Relaxed structures: amorphous Si21Se52Te27

A learned potential made each cell by melting and quenching, and DFT then relaxed it at 0 K.

A cell of the glass, with its volume free (52 Se, 21 Si and 27 Te atoms), relaxed in r2SCAN+rVV10:
100
Lattice="14.8012 0 0 0 14.8012 0 0 0 14.8012" pbc="T T T"
Se 2.89 8.146 0.162
Si 0.332 1.913 0.294
Te 14.344 10.304 0.318
Se 2.231 3.173 0.427
Se 12.932 2.575 0.495
Si 12.141 11.562 0.673
Se 8.847 14.181 0.865
Se 5.309 11.643 0.979
Se 5.471 5.616 1.258
Te 2.766 11.435 1.254
Te 10.246 5.172 1.632
Se 0.78 0.174 1.682
Te 13.103 5.747 1.789
Te 9.377 7.751 1.929
Si 13.386 14.426 1.922
Si 3.813 7.027 1.985
Se 12.204 1.503 2.474
Se 7.573 2.792 2.451
Te 12.942 8.348 2.473
Si 7.905 0.52 2.586
Se 11.544 11.642 2.873
Se 2.168 5.78 3.002
Si 5.785 12.415 3.071
Se 5.787 14.713 3.2
Se 4.846 8.592 3.286
Si 3.234 10.225 3.434
Se 7.84 11.466 3.445
Se 13.43 12.884 3.611
Se 9.555 0.046 4.124
Se 1.299 9.452 4.242
Te 9.108 3.709 4.281
Se 3.471 2.46 4.418
Se 9.302 8.076 4.394
Se 14.76 3.095 4.709
Si 3.327 4.749 4.697
Se 4.292 11.806 4.711
Se 5.508 5.434 4.948
Si 8.498 13.027 4.973
Te 11.763 8.649 5.212
Se 1.295 14.354 5.373
Si 1.632 1.821 5.584
Se 8.053 2.335 6.316
Se 10.056 12.147 6.433
Se 6.826 13.641 6.394
Te 12.898 2.78 6.51
Se 2.42 5.354 6.706
Te 14.291 10.731 6.789
Se 8.407 5.975 6.919
Te 1.976 9.457 6.919
Si 4.641 5.78 7.048
Te 13.033 6.147 7.11
Se 12.989 0.248 7.256
Si 0.461 0.004 7.493
Se 5.064 7.924 7.721
Te 10.253 9.08 7.673
Si 7.6 4.001 7.77
Si 8.222 12.503 7.774
Se 1.728 1.87 7.886
Se 5.422 4.213 8.516
Te 10.47 6.38 8.456
Se 7.272 10.599 8.55
Te 14.271 4.376 8.97
Te 10.684 2.56 9.113
Se 1.082 13.462 9.224
Te 14.012 11.689 9.345
Se 5.586 12.02 9.481
Se 8.924 13.771 9.533
Se 8.441 3.563 9.839
Te 1.627 9.127 9.913
Te 3.979 7.593 10.048
Se 5.694 0.666 10.221
Se 12.277 8.062 10.369
Se 8.393 8.079 10.547
Si 6.897 13.561 10.57
Se 0.818 5.483 10.911
Te 12.047 3.874 11.205
Si 10.417 8.518 11.601
Se 3.794 3.137 11.84
Te 2.568 10.885 11.976
Te 10.746 10.982 12.152
Te 10.058 0.631 12.28
Si 5.074 1.284 12.314
Se 6.809 5.241 12.592
Si 7.937 7.212 12.607
Se 0.277 1.554 12.82
Te 13.503 8.272 12.75
Se 7.033 13.001 12.778
Te 0.4 12.13 12.994
Te 10.073 3.269 13.13
Te 14.278 5.64 13.128
Si 2.469 1.98 13.285
Se 3.268 6.452 13.302
Se 10.1 7.138 13.401
Se 3.564 14.769 13.392
Si 8.039 0.07 13.652
Se 6.694 1.908 13.821
Se 6.496 8.525 13.805
Si 5.457 6.49 13.945
Se 10.171 10.792 14.622
Se 12.535 13.675 14.717

A cell of the glass, with its volume free (52 Se, 21 Si and 27 Te atoms), relaxed in r2SCAN+rVV10:
100
Lattice="14.6902 0 0 0 14.6902 0 0 0 14.6902" pbc="T T T"
Se 7.794 2.048 -0.001
Te 9.411 13.574 0.005
Te 11.495 0.669 0.125
Si 0.693 3.466 0.126
Te 12.188 8.107 0.074
Se 5.387 4.419 0.91
Si 13.053 12.047 0.925
Te 1.843 12.998 1.216
Te 3.843 10.83 1.591
Te 5.904 13.492 1.623
Se 2.456 8.569 1.726
Si 6.458 2.582 1.79
Te 6.36 8.813 1.932
Se 12.754 14.073 1.974
Te 10.326 8.656 2.085
Se 1.554 2.888 2.176
Se 4.841 1.041 2.336
Te 9.642 6.06 2.603
Se 13.455 10.522 2.59
Te 14.421 6.873 2.696
Se 8.061 2.875 3.393
Te 9.959 12.848 3.5
Se 13.172 4.862 3.651
Se 3.102 5.651 3.716
Si 0.049 3.25 3.904
Si 2.59 7.884 3.911
Se 7.896 9.243 4.063
Te 3.3 11.244 4.378
Te 7.637 11.766 4.435
Se 13.478 1.413 4.46
Te 13.986 12.173 4.462
Se 0.516 8.126 4.81
Se 6.571 6.083 4.918
Se 2.158 14.528 5.012
Se 4.201 8.966 5.085
Si 7.073 3.85 5.225
Si 4.505 5.297 5.485
Se 11.63 8.199 5.517
Se 4.953 3.063 5.633
Se 1.317 3.337 5.836
Te 11.56 12.403 5.767
Si 0.503 1.201 5.945
Te 10.06 6.158 5.91
Se 5.52 13.959 6.467
Se 8.671 3.55 6.74
Si 3.295 14.138 6.95
Se 3.331 6.177 7.266
Se 13.93 6.076 7.352
Se 9.186 9.847 7.401
Te 11.875 4.591 7.456
Si 12.678 7.981 7.514
Se 2.44 12.151 7.732
Se 14.211 0.305 7.804
Se 13.857 9.924 7.776
Se 5.568 10.42 7.901
Se 3.105 1.268 8.346
Si 6.143 12.638 8.266
Se 8.321 13.323 8.412
Se 10.663 1.537 8.641
Si 7.421 9.353 8.763
Te 7.453 6.85 8.861
Se 4.043 4.876 9.101
Si 9.284 11.36 9.092
Si 1.159 0.698 9.379
Te 8.346 2.329 9.513
Se 11.452 7.962 9.456
Si 12.528 9.956 9.633
Te 2.239 8.801 9.66
Se 11.373 11.961 9.727
Si 3.066 12.459 9.918
Se 5.112 13.498 10.133
Se 0.79 2.648 10.506
Te 5.355 6.489 10.586
Se 8.075 10.334 10.742
Si 11.103 1.399 10.869
Se 1.349 13.631 10.861
Se 14.288 6.211 11.121
Se 3.329 10.551 11.157
Se 12.853 14.64 11.23
Si 0.432 8.34 11.352
Se 13.642 10.073 11.614
Se 9.058 0.887 11.675
Te 5.254 2.708 11.76
Se 12.019 3.298 11.837
Si 13.821 1.903 11.911
Se 7.695 5.298 12.66
Te 3.768 0.878 13.199
Si 0.585 5.99 13.172
Se 10.34 7.381 13.176
Se 1.352 8.129 13.436
Se 2.283 4.502 13.524
Te 5.442 13.448 13.504
Si 6.484 3.676 13.726
Se 5.164 9.215 13.922
Se 14.678 1.447 14.014
Te 11.06 11.382 14.161
Se 0.197 12.084 14.201
Te 9.674 5.207 14.369
Te 7.295 10.426 14.591
Se 13.752 5.072 14.671

A cell of the glass, with its volume free (52 Se, 21 Si and 27 Te atoms), relaxed in r2SCAN+rVV10:
100
Lattice="14.787 0 0 0 14.787 0 0 0 14.787" pbc="T T T"
Te 3.046 1.427 0.149
Se 1.868 3.636 0.377
Si 8.556 4.639 0.444
Se 7.924 12.123 0.51
Si 9.839 13.363 0.633
Se 1.197 14.585 0.826
Si 10.038 1.458 1.341
Se 9.564 6.461 1.442
Se 12.021 2.603 1.656
Se 8.278 2.861 1.846
Se 3.422 8.635 1.819
Se 3.184 4.838 1.925
Se 6.985 9.037 2.032
Se 14.545 8.079 2.105
Se 6.177 0.211 2.373
Si 8.365 10.876 2.394
Se 4.34 11.881 2.577
Se 10.474 10.36 2.714
Se 9.932 14.401 2.686
Si 0.617 0.006 3.01
Si 5.031 9.723 2.976
Se 13.244 13.984 3.029
Te 1.397 9.652 3.146
Si 12.856 1.401 3.411
Te 14.733 5.862 3.424
Se 0.214 2.157 3.682
Si 5.867 13.149 3.682
Te 3.118 3.636 4.198
Te 12.192 5.436 4.292
Se 7.68 11.954 4.328
Se 1.935 13.629 4.439
Si 6.222 1.127 4.454
Se 5.615 3.309 4.678
Se 8.419 1.502 5.004
Te 3.938 6.81 5.009
Se 5.073 9.201 5.237
Se 13.839 11.342 5.206
Se 11.776 2.013 5.352
Te 7.896 6.255 5.386
Te 9.756 8.29 5.488
Se 5.214 14.233 5.617
Te 11.326 11.107 5.836
Te 0.985 0.06 6.505
Te 11.826 6.848 6.622
Te 0.301 9.937 6.897
Te 3.652 11.255 7.061
Te 12.296 0.155 7.162
Si 8.598 1.475 7.28
Te 2.437 6.781 7.299
Se 2.932 2.768 7.456
Se 9.527 3.525 7.549
Te 6.416 7.025 7.634
Se 13.987 3.873 7.724
Te 6.312 11.698 7.862
Se 9.834 14.516 8.069
Se 6.532 1.186 8.178
Se 5.796 4.639 8.434
Si 3.517 4.794 8.391
Te 2.387 13.37 8.467
Te 11.624 10.566 8.619
Si 1.119 3.17 8.804
Si 13.084 2.103 8.877
Te 14.174 11.607 9.009
Te 8.261 8.141 9.45
Se 0.257 1.28 9.785
Si 9.896 3.767 9.778
Se 6.485 10.051 9.815
Se 10.393 5.87 10.057
Se 2.135 4.646 10.245
Si 6.999 1.279 10.409
Se 11.614 2.369 10.557
Se 2.295 9.258 10.664
Se 4.224 12.337 10.906
Te 12.344 13.51 10.918
Se 13.964 6.986 10.987
Se 8.096 3.116 11.132
Se 4.925 6.75 11.194
Se 7.651 14.006 11.2
Se 4.89 1.388 11.335
Si 5.469 14.033 11.86
Si 0.732 8.31 12.043
Te 1.215 13.366 12.103
Te 7.19 6.721 12.311
Si 3.692 8.347 12.267
Te 10.701 11.636 12.303
Si 12.872 7.716 12.877
Se 13.757 14.27 12.888
Se 10.628 8.032 13.016
Si 4.003 11.687 13.116
Se 14.053 9.629 13.216
Se 5.133 9.733 13.418
Se 2.122 7.274 13.537
Se 10.099 4.235 13.591
Se 1.876 11.496 13.814
Se 5.083 13.485 14.041
Se 9.838 0.45 14.077
Si 10.88 6.217 14.402
Te 6.228 5.124 14.468
Se 13.143 6.134 14.541
Te 11.719 11.775 14.785

A cell of the glass, with its volume free (52 Se, 21 Si and 27 Te atoms), relaxed in r2SCAN+rVV10:
100
Lattice="14.9386 0 0 0 14.9386 0 0 0 14.9386" pbc="T T T"
Si 7.803 0.777 -0.001
Te 3.841 1.74 0.384
Se 5.599 8.224 0.526
Se 9.65 14.41 0.462
Se 12.148 11.575 0.717
Te 3.783 6.492 1.026
Te 9.498 11.234 1.229
Se 13.276 6.653 1.515
Te 5.622 4.434 1.627
Te 2.732 11.053 1.556
Te 11.278 1.073 1.7
Se 1.07 4.314 1.811
Se 9.634 7.157 1.8
Se 7.117 1.736 1.884
Se 0.498 12.196 1.856
Te 1.034 14.734 2.069
Te 6.492 10.915 2.401
Si 9.699 9.24 2.78
Te 6.742 13.667 2.931
Si 11.56 7.003 2.985
Si 14.677 5.72 3.051
Te 1.284 2.619 3.721
Se 4.039 2.898 3.653
Se 13.415 2.276 3.856
Te 4.191 14.134 3.942
Se 11.653 9.094 3.952
Te 9.935 0.706 4.089
Se 0.948 7.206 4.327
Te 7.704 9.411 4.37
Si 13.354 4.433 4.481
Se 11.25 5.312 4.492
Te 2.177 10.566 4.973
Se 11.099 13.657 4.98
Se 4.754 6.31 5.357
Te 0.687 12.872 5.351
Si 4.465 2.541 5.84
Te 4.699 11.378 5.933
Te 7.846 12.326 6.106
Se 4.325 0.269 6.302
Se 6.616 3.141 6.37
Si 0.162 6.636 6.418
Se 14.344 4.503 6.548
Se 8.288 6.389 6.691
Se 12.688 14.577 6.701
Si 6.269 5.369 6.804
Te 14.066 10.214 6.793
Te 11.947 1.958 7.034
Se 2.757 3.499 7.05
Si 3.519 5.646 7.174
Se 13.357 7.767 7.305
Se 8.183 14.637 7.293
Se 5.035 9.537 7.813
Se 11.814 11.047 7.76
Se 1.853 7 7.921
Se 8.542 10.894 8.095
Te 0.727 12.86 8.153
Te 0.697 0.658 8.495
Se 11.242 5.199 8.52
Se 5.153 5.665 8.782
Si 9.108 5.993 8.814
Si 6.447 10.821 9.039
Se 10.527 1.489 9.185
Se 5.427 12.853 9.273
Si 7.221 14.247 9.316
Te 3.22 0.675 9.615
Te 12.136 12.584 9.723
Si 10.376 3.615 9.94
Se 9.244 8.033 9.858
Se 14.459 3.97 10.036
Se 8.19 4.349 10.076
Se 6.327 1.208 10.282
Se 8.76 13.76 10.944
Se 1.047 10.104 11.083
Se 6.715 10.349 11.256
Si 7.605 8.266 11.453
Se 13.664 0.713 11.569
Te 2.478 2.568 11.573
Se 13.338 7.258 11.592
Si 13.336 2.931 11.766
Si 14.733 5.459 11.779
Se 5.932 6.756 11.851
Te 11.528 10.871 11.866
Se 1.8 6.492 12.026
Si 7.44 0.307 12.076
Se 11.227 3.78 12.052
Si 0.344 8.268 12.235
Se 4.464 2.909 13.071
Se 8.312 2.11 13.156
Si 0.99 10.923 13.234
Te 11.665 14.934 13.229
Se 14.713 12.872 13.304
Se 14.364 4.012 13.522
Se 8.658 8.253 13.487
Si 12.462 12.456 13.578
Se 3.051 11.586 13.943
Se 6.415 14.21 13.853
Si 6.804 7.015 13.957
Te 1.381 0.9 14.412
Se 0.164 9.124 14.352
Se 7.395 4.978 14.759

A cell of the glass, with its volume free (52 Se, 21 Si and 27 Te atoms), relaxed in r2SCAN+rVV10:
100
Lattice="14.7988 0 0 0 14.7988 0 0 0 14.7988" pbc="T T T"
Si 2.873 10.875 0.313
Se 4.737 12.198 0.52
Se 4.641 5.74 0.786
Te 11.862 9.84 1.095
Se 8.752 0.992 1.184
Se 10.508 2.582 1.25
Te 11.694 7.129 1.29
Se 14.51 14.125 1.304
Si 1.68 0.449 1.448
Te 13.94 3.378 1.446
Si 3.376 7.559 1.434
Se 1.237 6.92 1.633
Te 7.939 8.618 1.599
Si 10.122 14.031 1.654
Se 1.557 2.716 1.8
Se 8.57 12.37 1.816
Se 7.763 4.178 2.349
Se 2.062 11.024 2.437
Si 3.828 12.463 2.596
Se 4.114 4.633 2.812
Se 13.651 10.17 3.01
Se 3.052 14.57 3.187
Si 6.407 7.641 3.325
Se 4.288 8.55 3.314
Si 11.066 2.011 3.388
Si 6.179 5.326 3.504
Se 11.409 14.518 3.472
Se 10.784 6.851 3.684
Se 12.817 3.449 3.754
Si 9.276 8.57 3.759
Se 5.554 11.94 3.983
Se 6.192 1.226 4.073
Te 0.378 7.428 4.132
Si 7.631 3.015 4.308
Se 10.239 10.471 4.668
Si 12.464 10.015 4.95
Te 0.264 12.945 5.078
Se 9.716 2.599 5.164
Se 7.553 8.232 5.234
Te 1.459 1.907 5.463
Se 6.566 4.559 5.636
Te 1.804 6.135 6.089
Se 13.136 8.199 6.144
Si 4.644 11.984 6.093
Se 7.973 13.803 6.12
Si 6.167 0.396 6.225
Te 2.479 10.581 6.227
Se 13.237 11.702 6.428
Se 12.81 0.983 6.517
Te 3.969 8.234 6.646
Si 0.103 0.138 6.663
Te 0.001 3.866 6.758
Se 4.179 14.122 6.763
Se 6.102 10.853 7.438
Se 10.431 6.194 7.523
Te 11.396 13.912 7.697
Se 6.505 1.89 7.892
Si 7.657 12.469 7.953
Se 9.626 11.386 8.223
Te 4.006 2.923 8.405
Se 9.66 0.927 8.501
Te 13.545 9.168 8.894
Te 0.87 14.764 9.058
Te 1.164 3.724 9.243
Te 5.538 5.723 9.18
Te 12.541 6.493 9.175
Te 3.671 7.681 9.384
Si 9.281 6.282 9.462
Se 3.033 11.235 9.512
Se 7.498 7.567 9.691
Te 0.667 12.083 9.756
Se 7.015 13.643 9.803
Se 12.575 2.898 9.863
Si 10.49 2.084 10.205
Te 8.48 3.844 10.192
Se 3.879 1.754 10.705
Te 9.825 10.846 10.907
Se 10.816 6.947 11.015
Si 7.669 12.088 11.331
Se 13.174 9.547 11.508
Se 6.159 10.386 11.579
Te 14.492 5.683 11.792
Te 4.095 11.806 11.853
Si 12.542 2.604 12.152
Se 14.302 14.249 12.277
Se 10.639 1.352 12.362
Te 4.168 3.468 12.558
Se 8.231 4.57 12.641
Te 0.055 8.157 12.836
Se 14.441 1.726 12.989
Se 12.505 4.609 13.237
Se 7.817 13.437 13.173
Te 6.634 2.771 13.452
Se 9.565 10.104 13.651
Se 1.072 11.369 13.726
Si 0.698 13.59 14.11
Se 2.589 0.055 14.187
Se 3.615 8.854 14.33
Si 9.288 12.18 14.418
Se 11.311 13.304 14.646

A cell of the glass, with its volume free (52 Se, 21 Si and 27 Te atoms), relaxed in r2SCAN+rVV10:
100
Lattice="14.8832 0 0 0 14.8832 0 0 0 14.8832" pbc="T T T"
Si 5.823 1.438 0.356
Te 14.715 7.511 0.42
Se 12.123 14.306 0.484
Se 7.929 0.574 0.789
Se 8.973 4.106 0.773
Se 4.067 0.217 1.164
Te 8.593 8.168 1.239
Si 14.168 13.625 1.217
Se 5.373 3.492 1.254
Se 3.153 9.543 1.463
Se 1.5 2.947 1.584
Te 5.599 10.625 1.596
Se 12.512 7.128 1.764
Te 8.709 12.37 1.753
Se 12.675 4.728 1.945
Te 10.358 10.192 1.859
Si 8.881 2.204 2.073
Si 3.618 2.262 2.094
Se 14.107 11.52 2.145
Se 5.519 6.9 2.848
Se 10.922 1.551 2.894
Te 1.502 6.369 3
Se 14.82 14.865 3.033
Si 3.469 7.922 3.056
Te 9.767 6.134 3.578
Te 4.475 12.101 3.778
Se 7.841 2.712 4.041
Si 14.122 12.908 3.961
Te 6.079 14.261 4.106
Se 4.051 2.474 4.336
Te 8.564 13.216 4.435
Se 7.284 9.808 4.685
Si 10.028 2.525 4.789
Si 5.844 8.043 4.805
Se 12.05 13.319 4.812
Se 3.682 8.69 5.22
Se 10.467 7.911 5.255
Se 11.813 11.019 5.334
Se 10.889 4.507 5.377
Te 0.355 3.469 5.493
Te 2.178 1.35 5.623
Se 14.419 8.504 5.645
Se 0.504 12.179 5.708
Te 1.939 5.654 5.757
Si 8.446 8.459 6.138
Si 13.836 10.607 6.345
Se 6.866 6.819 6.419
Se 10.474 1.214 6.62
Se 7.606 3.595 7.264
Se 5.29 0.986 7.64
Si 14.755 8.318 7.888
Se 5.69 10.637 7.942
Se 9.14 9.412 8.085
Si 9.437 2.585 8.17
Se 3.036 12.983 8.246
Se 14.485 0.526 8.26
Te 14.061 3.048 8.565
Se 2.05 8.129 8.564
Se 13.867 10.319 8.602
Si 6.699 2.272 8.882
Se 13.85 6.475 8.901
Se 10.513 4.292 9.185
Si 7.158 9.44 9.236
Si 4.176 14.691 9.246
Si 4.53 11.778 9.543
Se 8.511 1.168 9.728
Se 6.411 7.368 9.862
Si 0.763 0.274 10.217
Si 0.891 6.926 10.156
Se 5.512 3.619 10.326
Te 10.919 12.356 10.28
Se 2.825 1.221 10.437
Se 5.663 13.497 10.541
Te 12.062 2.772 10.563
Se 1.945 5.042 10.776
Se 0.475 12.98 10.881
Se 3.717 10.234 11.014
Se 7.664 10.321 11.275
Se 0.248 8.482 11.693
Si 7.187 8.121 11.922
Se 14.6 1.385 11.959
Te 3.904 6.51 11.98
Se 9.001 6.73 12.026
Te 10.809 10.255 12.028
Se 10.587 14.038 12.201
Te 6.91 3.532 12.429
Si 14.471 14.08 12.677
Te 13.699 6.615 12.855
Se 5.669 1.324 12.998
Te 3.124 11.729 12.992
Se 12.906 11.046 13.341
Si 12.398 13.284 13.335
Te 10.297 3.232 13.645
Se 5.832 7.976 13.657
Te 1.785 3.748 14.054
Te 10.43 7.329 14.129
Te 5.508 12.262 14.151
Te 12.975 3.862 14.511
Te 2.747 6.334 14.492
Se 0.931 13.846 14.539
